Relaxed surfaces of CuC18O18N18Rb13K4 (C2)

Miller indices refer to the conventional cell with roughly a = 21.2 Å, b = 13.5 Å, c = 7.9 Å, beta = 86.1°. A slab's termination, or an adsorbate's site, needn't be the most stable one. Unless it was free, the lattice is the bulk crystal's, which may come from another functional.

A (001) slab (36 C, 2 Cu, 8 K, 36 N, 36 O and 26 Rb atoms), relaxed in r2SCAN with the first 69 atoms held:
144
Lattice="12.6054 0 0 5.72 11.2329 0 0 0 31.1298" pbc="T T F"
O 9.152 3.79 12.244
K 11.76 3.996 12.24
N 7.157 2.721 12.301
Rb 15.885 8.724 12.279
O 5.088 1.783 12.356
C 5.81 2.841 12.444
C 7.897 3.844 12.446
N 5.204 4.034 12.632
C 5.978 5.127 12.845
N 7.366 5.053 12.836
O 5.413 6.25 13.007
N 1.2 0.221 13.162
O 13.734 2.485 13.226
C 13.099 1.367 13.3
N 11.753 1.391 13.521
Cu 8.832 6.155 13.521
O 6.958 9.214 13.521
C 6.291 10.301 13.521
Rb 12.647 11.138 13.466
Rb 2.661 5.017 13.576
C 11.163 0.181 13.742
O 9.879 0.122 13.816
N 17.584 10.264 13.879
O 10.299 9.245 14.034
N 10.48 6.962 14.206
C 11.044 8.232 14.197
N 12.369 8.426 14.409
C 11.317 5.94 14.596
C 13.158 7.345 14.598
N 12.653 6.089 14.741
O 14.428 7.508 14.686
Rb 3.343 1.036 14.763
K 9.428 2.566 14.802
O 10.796 4.797 14.798
K 5.411 7.716 15.163
Rb 13.01 3.433 15.966
O 7.19 1.453 16.089
C 6.548 2.568 16.149
N 7.24 3.729 16.134
Rb 8.597 8.43 16.11
N 5.192 2.53 16.236
O 3.247 3.692 16.193
C 4.536 3.718 16.221
N 5.164 4.919 16.243
C 6.528 4.884 16.239
Rb 14.557 9.945 16.2
O 7.163 5.988 16.354
Rb 15.371 6.347 17.163
N 0.559 0.954 17.426
O 8.246 11.055 17.44
C 11.81 0.892 17.529
O 11.139 1.985 17.529
Rb 9.478 4.697 17.529
N 6.35 9.799 17.529
C 6.958 11.017 17.463
O 16.976 8.68 17.618
C 17.594 9.809 17.595
N 16.86 10.945 17.632
Rb 5.333 0.194 17.895
O 9.378 7.345 18.704
C 10.65 7.41 18.819
N 13.353 7.532 18.822
N 11.237 8.641 18.815
C 12.592 8.656 18.837
Rb 2.496 2.552 18.858
N 11.355 6.251 18.924
C 12.704 6.342 18.909
Rb 6.55 7.176 18.948
O 13.2 9.793 18.865
N 7.583 3.827 7.985
C 6.935 5.013 8.112
O 7.635 6.092 8.108
Rb 8.657 8.584 8.059
C 6.858 2.705 8.194
O 7.474 1.579 8.297
N 5.501 2.719 8.328
Rb 13.556 3.722 8.29
C 4.903 3.931 8.343
N 5.593 5.108 8.308
Rb 14.726 10.608 8.274
O 3.619 3.991 8.439
Rb 15.939 6.672 8.969
N 0.919 1.149 9.528
Rb 9.73 4.59 9.488
N 11.437 0.006 9.621
C 12.172 1.151 9.612
O 17.159 8.977 9.647
N 6.589 9.99 9.619
C 5.232 10.062 9.626
O 8.537 11.136 9.568
C 7.261 11.175 9.567
O 11.561 2.278 9.675
Rb 5.511 0.377 9.859
O 9.751 7.419 10.37
N 11.754 6.354 10.544
C 11.019 7.504 10.511
C 13.101 6.482 10.634
Rb 6.751 7.148 10.629
N 11.579 8.743 10.608
O 13.823 5.417 10.675
N 13.727 7.69 10.664
C 12.933 8.795 10.694
O 13.503 9.947 10.794
Rb 2.938 2.687 10.882
Rb 9.331 1.197 11.146
K 8.933 9.656 11.843
Rb 8.952 1.061 19.005
O 13.405 5.265 18.987
K 8.865 9.768 19.942
O 8.609 3.585 20.331
N 6.643 2.45 20.382
Rb 15.471 8.576 20.386
O 4.634 1.422 20.52
K 11.361 3.998 20.483
C 7.366 3.571 20.594
C 5.31 2.505 20.661
O 6.454 9.242 20.689
N 0.903 0.264 20.948
N 4.67 3.638 21.06
N 6.806 4.708 21.136
C 5.92 10.336 21.056
C 12.843 1.401 21.294
C 5.428 4.746 21.288
O 13.508 2.494 21.361
N 11.501 1.422 21.541
Rb 12.624 10.771 21.526
O 4.888 5.837 21.635
N 17.277 10.275 21.583
C 10.885 0.214 21.65
O 9.61 0.181 21.803
Rb 14.444 5.207 21.781
Cu 8.092 5.86 21.867
O 13.237 8.113 22.15
C 12.054 7.726 22.397
N 11.05 8.657 22.5
N 11.834 6.39 22.571
N 9.494 6.874 22.578
C 9.776 8.224 22.581
O 8.812 9.055 22.638
Rb 3.031 0.82 22.687
C 10.56 5.999 22.683
K 9.306 2.544 22.84
O 10.272 4.772 22.829
K 6.228 8 22.879

A (100) slab (36 C, 2 Cu, 8 K, 36 N, 36 O and 26 Rb atoms), relaxed in r2SCAN with the first 96 atoms held:
144
Lattice="8.0276 0 0 0 13.1752 0 0 0 38.4313" pbc="T T F"
O 1.772 5.226 12.49
K 0.215 9.327 12.552
N 7.309 0.439 12.732
C 3.004 0.832 12.7
Rb 4.358 3.893 12.726
C 7.172 12.268 12.728
N 3.043 12.654 12.669
O 5.667 8.139 12.819
C 6.891 1.093 13.85
N 2.877 1.551 13.85
O 6.891 2.368 13.85
Cu 6.891 5.956 13.85
Rb 2.877 7.536 13.85
O 2.877 10.716 13.85
N 6.891 11.544 13.85
C 2.877 11.999 13.85
O 0.088 8.139 14.88
N 6.473 0.439 14.968
C 2.75 0.832 14.999
Rb 1.397 3.893 14.973
C 6.61 12.268 14.972
N 2.712 12.654 15.03
K 5.54 9.327 15.148
O 3.982 5.226 15.209
N 7.478 6.129 15.71
K 5.14 2.837 15.861
C 7.859 7.438 15.909
O 2.669 1.472 16.114
Rb 1.193 10.459 16.115
O 6.477 11.646 16.092
C 4.037 5.835 16.332
N 4.143 7.192 16.333
O 7.252 4.088 16.738
C 7.409 5.341 16.852
N 7.939 8.009 17.133
Rb 7.952 0.863 17.302
N 3.974 5.093 17.474
C 4.064 7.82 17.528
O 4.122 9.106 17.566
Rb 4.011 12.304 17.589
N 7.556 5.868 18.093
C 7.739 7.202 18.21
C 3.934 5.789 18.637
Rb 2.986 2.621 18.722
N 3.915 7.144 18.697
Rb 6.687 10.289 18.736
O 1.283 11.724 18.682
O 5.449 1.139 19.05
O 7.765 7.726 19.381
N 1.271 0.556 19.734
Rb 6.527 3.701 19.695
O 3.903 5.136 19.749
Rb 2.201 9.209 19.709
C 1.253 12.376 19.795
C 5.475 0.614 20.221
N 5.658 12.456 20.339
Rb 1.176 5.716 20.842
C 1.122 1.232 20.904
O 1.064 2.519 20.866
N 1.213 11.681 20.957
Rb 5.262 7.451 21.129
N 5.275 1.421 21.299
C 5.805 11.928 21.579
O 5.962 10.676 21.693
N 1.043 0.604 22.098
C 1.149 12.423 22.1
Rb 3.994 3.872 22.317
O 6.737 5.059 22.34
O 2.518 8.059 22.317
C 5.355 0.85 22.522
K 0.047 9.424 22.57
N 5.736 12.716 22.722
O 1.204 11.813 23.222
K 7.674 2.739 23.284
N 2.475 6.067 23.401
C 2.436 7.419 23.432
C 6.604 5.68 23.46
N 6.741 7.026 23.464
Rb 3.79 10.481 23.458
O 5.099 1.552 23.552
Rb 2.309 0.949 24.582
O 2.309 4.129 24.582
N 6.323 4.956 24.582
C 2.309 5.412 24.582
C 6.323 7.681 24.582
N 2.309 8.139 24.582
O 6.323 8.956 24.582
Cu 6.323 12.543 24.582
O 7.547 1.552 25.612
C 6.042 5.68 25.704
N 5.905 7.026 25.7
C 2.182 7.419 25.731
Rb 0.828 10.481 25.705
N 2.143 6.067 25.762
K 4.972 2.739 25.88
O 3.414 11.813 25.941
Rb 4.605 5.759 7.431
Rb 0.521 8.664 7.627
O 2.111 5.075 7.973
O 6.24 7.725 8.363
N 2.198 7.098 8.995
C 2.069 5.724 9.058
C 6.232 7.208 9.533
N 6.348 5.86 9.647
C 1.987 7.794 10.14
O 1.944 9.095 10.081
N 1.97 5.067 10.246
Rb 1.598 11.917 10.397
N 6.048 8.023 10.602
Rb 5.682 1.482 10.66
C 6.426 5.328 10.883
O 6.53 4.069 11.021
N 1.767 7.196 11.332
C 1.835 5.828 11.353
Rb 4.624 10.313 11.49
O 3.1 1.456 11.581
O 7.28 11.649 11.605
K 0.781 2.947 11.68
C 6 7.436 11.807
N 6.324 6.117 12.021
N 6.89 12.704 26.41
C 7.214 0.848 26.624
O 5.934 5.061 26.827
O 2.086 8.044 26.85
K 4.406 9.534 26.751
Rb 0.563 3.726 26.941
N 3.42 0.609 27.099
C 3.352 12.416 27.079
O 6.684 10.657 27.41
C 6.788 11.915 27.549
N 7.166 1.436 27.83
Rb 7.532 8.07 27.772
Rb 3.588 5.329 28.034
N 3.217 11.655 28.185
C 3.2 1.207 28.291
O 3.242 2.507 28.35
N 6.866 12.448 28.784
C 6.982 0.621 28.899
N 2.988 0.51 29.436
C 3.117 12.311 29.373
O 6.974 1.137 30.069
O 3.075 11.663 30.458
Rb 4.665 2.076 30.804
Rb 0.581 12.347 31.001

A (001) slab (36 C, 2 Cu, 8 K, 36 N, 36 O and 26 Rb atoms), relaxed in r2SCAN with the first 58 atoms held:
144
Lattice="12.6054 0 0 5.72 11.2329 0 0 0 31.1235" pbc="T T F"
N 11.753 1.391 12.324
Cu 8.832 6.155 12.324
O 6.958 9.214 12.324
C 6.291 10.301 12.324
Rb 12.647 11.138 12.269
Rb 2.661 5.017 12.379
C 11.163 0.181 12.545
O 9.879 0.122 12.619
N 17.584 10.264 12.683
O 10.299 9.245 12.838
N 10.48 6.962 13.009
C 11.044 8.232 13
N 12.369 8.426 13.212
C 11.317 5.94 13.399
C 13.158 7.345 13.401
N 12.653 6.089 13.544
O 14.428 7.508 13.489
Rb 3.343 1.036 13.566
K 9.428 2.566 13.605
O 10.796 4.797 13.601
K 5.411 7.716 13.967
Rb 13.01 3.433 14.77
O 7.19 1.453 14.892
N 7.24 3.729 14.937
Rb 8.597 8.43 14.913
N 5.192 2.53 15.04
C 6.548 2.568 14.953
O 3.247 3.692 14.996
C 4.536 3.718 15.024
N 5.164 4.919 15.046
C 6.528 4.884 15.043
Rb 14.557 9.945 15.003
O 7.163 5.988 15.157
Rb 15.371 6.347 15.966
N 0.559 0.954 16.229
O 8.246 11.055 16.244
C 11.81 0.892 16.332
O 11.139 1.985 16.332
Rb 9.478 4.697 16.332
N 6.35 9.799 16.332
C 6.958 11.017 16.266
O 16.976 8.68 16.421
C 17.594 9.809 16.398
N 16.86 10.945 16.435
Rb 5.333 0.194 16.698
O 9.378 7.345 17.507
C 10.65 7.41 17.622
N 13.353 7.532 17.625
N 11.237 8.641 17.619
C 12.592 8.656 17.64
Rb 2.496 2.552 17.662
N 11.355 6.251 17.727
C 12.704 6.342 17.712
O 13.2 9.793 17.669
O 13.406 5.263 17.772
Rb 6.55 7.176 17.751
Rb 9.001 0.976 17.895
K 8.632 9.691 18.698
Rb 15.234 9.312 7.431
N 11.491 0.036 8.333
C 12.058 1.283 8.298
N 0.792 1.465 8.329
O 11.281 2.303 8.273
Rb 10.032 4.743 8.312
C 1.566 0.362 8.5
Rb 5.478 0.438 8.534
O 2.84 0.522 8.557
C 5.443 10.224 8.583
N 6.787 10.342 8.67
O 4.911 9.059 8.751
O 9.742 7.471 9.378
O 13.407 10.161 9.425
C 11 7.623 9.498
N 13.702 7.917 9.524
N 11.516 8.893 9.488
C 12.866 8.983 9.487
Rb 2.654 3.109 9.614
N 11.782 6.514 9.637
C 13.128 6.691 9.705
Rb 7.003 7.599 9.806
Rb 9.459 1.085 10.007
O 13.876 5.687 9.951
K 8.993 9.98 10.609
N 7.175 2.758 10.92
O 9.182 3.808 10.917
O 5.103 1.825 10.991
C 5.827 2.874 11.107
C 7.928 3.864 11.13
K 11.815 4.044 11.061
Rb 15.996 8.427 11.114
N 5.233 4.062 11.363
C 6.018 5.14 11.608
N 7.406 5.055 11.586
O 5.47 6.261 11.819
N 1.206 0.225 11.998
C 13.104 1.368 12.121
O 13.736 2.49 12.061
O 8.805 3.574 18.919
K 11.476 3.604 18.915
N 6.794 2.528 18.995
O 4.715 1.622 19.097
C 7.552 3.635 19.141
C 5.452 2.67 19.175
Rb 15.49 8.58 19.177
N 4.873 3.872 19.389
N 7.054 4.84 19.579
C 5.668 4.941 19.635
O 13.368 1.926 19.918
O 5.136 6.07 19.86
C 12.655 0.906 20.231
Cu 8.58 5.87 20.219
N 11.301 1.061 20.341
Rb 12.211 10.97 20.283
N 6.393 10.957 20.469
Rb 2.462 4.769 20.638
O 15.044 11.213 20.657
C 16.327 11.195 20.748
N 10.208 6.631 20.945
O 9.866 8.89 20.851
C 10.684 7.93 21.006
C 5.669 9.999 21.118
C 11.104 5.636 21.285
N 11.987 8.201 21.266
N 16.915 10.082 21.26
O 10.664 4.451 21.377
C 12.847 7.158 21.427
Rb 3.186 0.448 21.505
N 12.417 5.868 21.498
O 14.097 7.405 21.541
K 8.894 2.58 21.569
O 6.274 8.991 21.591
K 4.488 7.069 22.254
Rb 12.783 3.059 22.652
O 6.99 1.123 22.81
O 2.838 2.937 22.769
C 4.114 3.094 22.909
Rb 8.153 7.6 22.945
N 4.887 1.977 22.954
C 6.229 2.159 22.952
N 4.613 4.35 22.955
Rb 14.03 9.937 22.961
N 6.807 3.381 23.052
C 5.974 4.455 23.078
O 6.471 5.626 23.19

A (111) slab (36 C, 2 Cu, 8 K, 36 N, 36 O and 26 Rb atoms), relaxed in r2SCAN with the first 58 atoms held:
144
Lattice="12.6054 0 0 5.3581 13.6201 0 0 0 28.8444" pbc="T T F"
N 11.753 1.124 12.158
Rb 15.371 7.275 12.185
N 11.237 10.102 12.171
C 12.592 10.127 12.18
C 6.528 5.548 12.3
N 5.164 5.578 12.282
K 8.632 11.586 12.426
K 9.428 2.829 12.501
N 6.558 13.588 12.556
O 9.378 8.989 12.843
N 13.353 9.21 12.829
Rb 13.01 4.215 12.933
N 7.24 4.553 12.894
C 10.65 9.109 12.898
C 11.163 0.276 13.049
O 3.247 4.558 12.963
C 4.536 4.595 12.971
Rb 12.285 13.511 12.988
O 9.879 0.272 13.143
Rb 6.55 8.995 13.141
Rb 3.343 1.569 13.371
Rb 15.523 10.861 13.448
Rb 9.478 6.156 13.452
C 5.929 12.867 13.525
C 6.548 3.623 13.59
C 12.704 8.298 13.6
N 5.192 3.644 13.682
N 11.355 8.234 13.665
N 17.222 13.048 13.837
O 7.19 2.687 14.197
O 6.596 11.988 14.165
O 13.406 7.462 14.283
O 9.937 12.315 14.561
O 11.139 3.964 15.048
C 10.682 11.592 15.289
N 12.008 11.873 15.347
O 5.052 9.29 15.494
N 13.165 3.07 15.572
C 11.81 3.08 15.692
Rb 2.496 5.205 15.789
Rb 8.837 0.535 15.9
C 5.616 8.286 16.023
Cu 8.471 9.515 15.965
N 10.118 10.571 16.043
N 7.004 8.221 16.06
C 12.796 11.111 16.136
O 14.066 11.295 16.11
O 2.526 2.163 16.25
K 11.398 7.016 16.2
C 1.238 2.145 16.291
O 8.79 6.851 16.325
Rb 5.333 2.731 16.398
K 5.049 11.744 16.374
N 11.14 2.187 16.469
C 7.535 7.013 16.456
N 4.842 7.277 16.495
Rb 14.905 8.627 16.679
Rb 8.235 12.878 16.719
O 10.181 7.592 8.001
C 10.978 6.946 8.704
N 12.29 7.323 8.814
O 17.056 13.279 8.831
O 5.475 4.735 9.03
N 6.396 12.171 9.144
Rb 2.776 0.657 9.259
Rb 14.475 9.51 9.296
C 5.047 12.248 9.258
C 6.014 3.679 9.444
Cu 8.827 4.867 9.386
K 11.638 2.284 9.532
N 7.39 3.581 9.496
N 10.479 5.864 9.458
C 13.107 6.571 9.575
O 14.368 6.831 9.607
C 7.021 11.152 9.748
Rb 10.982 11.615 9.651
O 9.163 2.223 9.824
K 5.498 7.138 9.769
O 8.31 11.152 9.776
C 7.904 2.368 9.861
N 5.211 2.642 9.853
N 16.915 11.246 9.854
Rb 2.835 4.265 10.096
Rb 8.741 8.335 10.17
N 7.143 1.335 10.309
C 5.8 1.529 10.336
C 11.338 5.301 10.362
N 12.667 5.551 10.373
N 6.361 10.126 10.378
C 5.001 10.227 10.405
Rb 14.811 13.139 10.391
O 5.067 0.585 10.832
O 4.341 9.285 11.004
O 1.116 1.818 11.242
O 10.856 4.485 11.216
O 13.192 11.046 11.499
O 7.162 6.513 11.753
C 0.49 0.969 11.981
Rb 8.896 4.021 16.719
N 6.798 6.028 17.015
C 10.955 9.991 16.98
N 12.291 10.185 16.996
N 0.631 1.202 17.062
C 11.877 1.254 17.115
C 5.451 6.21 17.063
O 4.737 5.307 17.636
O 11.259 0.362 17.81
O 10.433 9.217 17.847
O 13.428 6.531 17.975
O 7.403 2.101 18.193
O 6.789 11.189 18.405
C 12.784 5.606 18.609
C 6.755 1.147 18.782
N 11.437 5.74 18.75
Rb 14.988 11.815 18.767
N 5.406 1.278 18.912
K 2.93 2.688 18.851
N 4.794 10.221 18.895
C 6.154 10.188 18.912
K 9.015 7.317 18.985
N 13.489 4.559 19.097
N 7.457 0.078 19.214
C 10.813 4.74 19.446
N 6.871 9.167 19.433
O 3.486 0.204 19.513
C 4.768 0.223 19.513
O 9.527 4.724 19.474
O 15.488 9.112 19.459
C 4.171 9.177 19.516
Rb 6.778 4.573 19.724
Rb 12.733 8.973 19.663
Rb 3.035 6.235 19.848
Rb 6.122 13.582 19.829
Rb 9.696 1.741 19.864
C 12.806 3.654 19.87
C 12.116 12.725 19.89
Rb 9.079 10.732 20.03
N 11.477 3.763 20.092
C 6.177 8.168 20.051
N 10.781 12.818 20.081
N 4.828 8.201 20.17
O 12.734 11.707 20.32
O 13.444 2.679 20.373
O 6.821 7.172 20.509

A (20-1) slab (36 C, 2 Cu, 8 K, 36 N, 36 O and 26 Rb atoms), relaxed in r2SCAN with the first 61 atoms held:
144
Lattice="13.1752 0 0 6.5876 13.7501 0 0 0 28.2524" pbc="T T F"
C 7.387 5.585 11.932
C 13.927 10.029 11.941
N 12.571 10.093 12.024
C 0.908 1.051 12.134
N 12.736 1.134 12.244
K 10.436 11.892 12.373
O 4.069 4.631 12.454
C 5.355 4.638 12.523
Rb 14.047 4.719 12.527
K 16.926 11.085 12.507
N 1.631 0 12.616
Cu 7.22 0 12.616
O 10.807 0 12.616
C 12.082 0 12.616
N 8.082 4.653 12.628
Rb 10.554 6.245 12.618
Rb 3.966 7.506 12.614
N 14.67 9.097 12.605
K 10.338 2.665 12.726
Rb 7.459 9.031 12.705
C 11.943 9.112 12.709
O 10.657 9.119 12.778
K 3.848 1.858 12.859
N 6.149 12.616 12.989
C 7.495 12.699 13.098
N 5.983 3.657 13.208
C 7.34 3.721 13.292
N 12.619 8.106 13.324
C 13.974 8.165 13.301
O 8.116 11.741 13.695
O 7.949 2.88 14.037
O 14.627 7.278 13.972
N 13.634 12.665 14.237
O 11.624 13.711 14.216
O 11.704 4.407 14.496
O 5.449 8.789 14.742
O 15.675 11.721 14.704
C 12.325 12.748 14.659
C 14.422 11.731 14.897
C 12.344 3.486 15.129
N 13.696 3.534 15.14
Rb 9.282 0.707 15.296
C 5.973 7.892 15.494
Rb 9.474 9.809 15.512
N 11.754 11.843 15.486
Rb 2.716 5.33 15.648
Rb 5.724 11.719 15.603
O 2.459 2.509 15.749
Rb 5.639 2.509 15.749
N 11.624 2.509 15.749
C 14.351 2.509 15.749
N 7.307 7.915 15.71
N 13.894 10.854 15.788
Rb 9.304 13.438 15.85
Rb 12.312 7.05 15.895
N 5.167 6.926 16.011
Rb 16.062 8.96 15.986
C 12.561 10.877 16.004
Rb 9.282 4.312 16.202
C 12.344 1.532 16.369
N 13.696 1.484 16.358
O 11.835 8.76 8.476
O 5.492 3.93 8.711
O 18.312 13.323 8.715
N 13.834 7.763 8.846
C 12.478 7.76 8.914
Rb 15.988 9.497 9.123
N 7.152 12.405 9.207
C 18.97 12.352 9.197
C 6.004 2.965 9.347
Rb 9.361 4.814 9.321
Rb 5.515 6.683 9.31
C 14.49 6.689 9.332
Rb 2.724 0.382 9.407
O 15.777 6.698 9.362
Rb 12.155 11.29 9.431
N 11.769 6.723 9.484
Rb 12.27 2.086 9.616
N 7.338 2.948 9.569
C 7.816 11.343 9.714
N 18.271 11.293 9.729
N 5.197 1.942 9.784
N 13.843 5.586 9.818
O 9.102 11.384 9.797
Rb 3.021 3.954 9.888
C 12.495 5.674 9.93
Rb 9.569 8.6 9.975
Rb 15.975 13.109 10.143
N 7.183 10.216 10.153
C 5.83 10.261 10.2
C 7.853 2.03 10.399
O 11.874 4.706 10.529
C 5.756 1.003 10.568
O 9.11 2.021 10.594
O 5.205 9.264 10.744
O 5.05 0.01 10.956
N 7.061 1.062 11.01
O 14.531 10.865 11.176
O 8.039 6.471 11.252
O 1.529 2 11.519
N 6.031 5.64 11.897
C 7.847 7.03 16.548
O 9.099 7.056 16.769
O 12.04 9.985 16.768
C 5.728 6.026 16.85
O 11.706 0.612 17.011
N 7.068 6.07 17.179
O 5.007 5.125 17.382
O 7.975 2.179 17.509
O 8.027 11.389 17.723
O 14.645 7.04 17.891
N 6.002 1.294 18.205
C 7.361 1.264 18.17
N 5.985 10.543 18.227
C 7.335 10.503 18.347
C 14.04 6.018 18.414
N 12.689 6.067 18.525
K 3.863 3.015 18.588
O 17.175 9.522 18.647
O 4.08 0.181 18.668
C 5.37 0.219 18.74
O 10.79 4.844 18.727
N 8.094 0.299 18.777
K 10.337 2.286 18.844
C 12.068 4.881 18.827
N 14.782 4.955 18.8
C 5.273 9.534 18.799
Rb 14.155 9.727 18.764
Rb 17.1 12.445 18.908
Rb 1.15 0.369 18.969
Cu 7.375 6.281 19.007
Rb 10.526 11.16 19.015
K 10.249 7.334 19.143
N 7.988 9.557 19.086
N 12.733 3.772 19.212
K 3.777 6.768 19.229
C 14.088 3.861 19.273
N 12.622 12.945 19.326
C 13.979 13.029 19.368
N 5.863 8.54 19.51
C 7.206 8.591 19.618
O 1.578 2.889 19.741
O 14.635 12.098 19.934
O 7.806 7.606 20.253
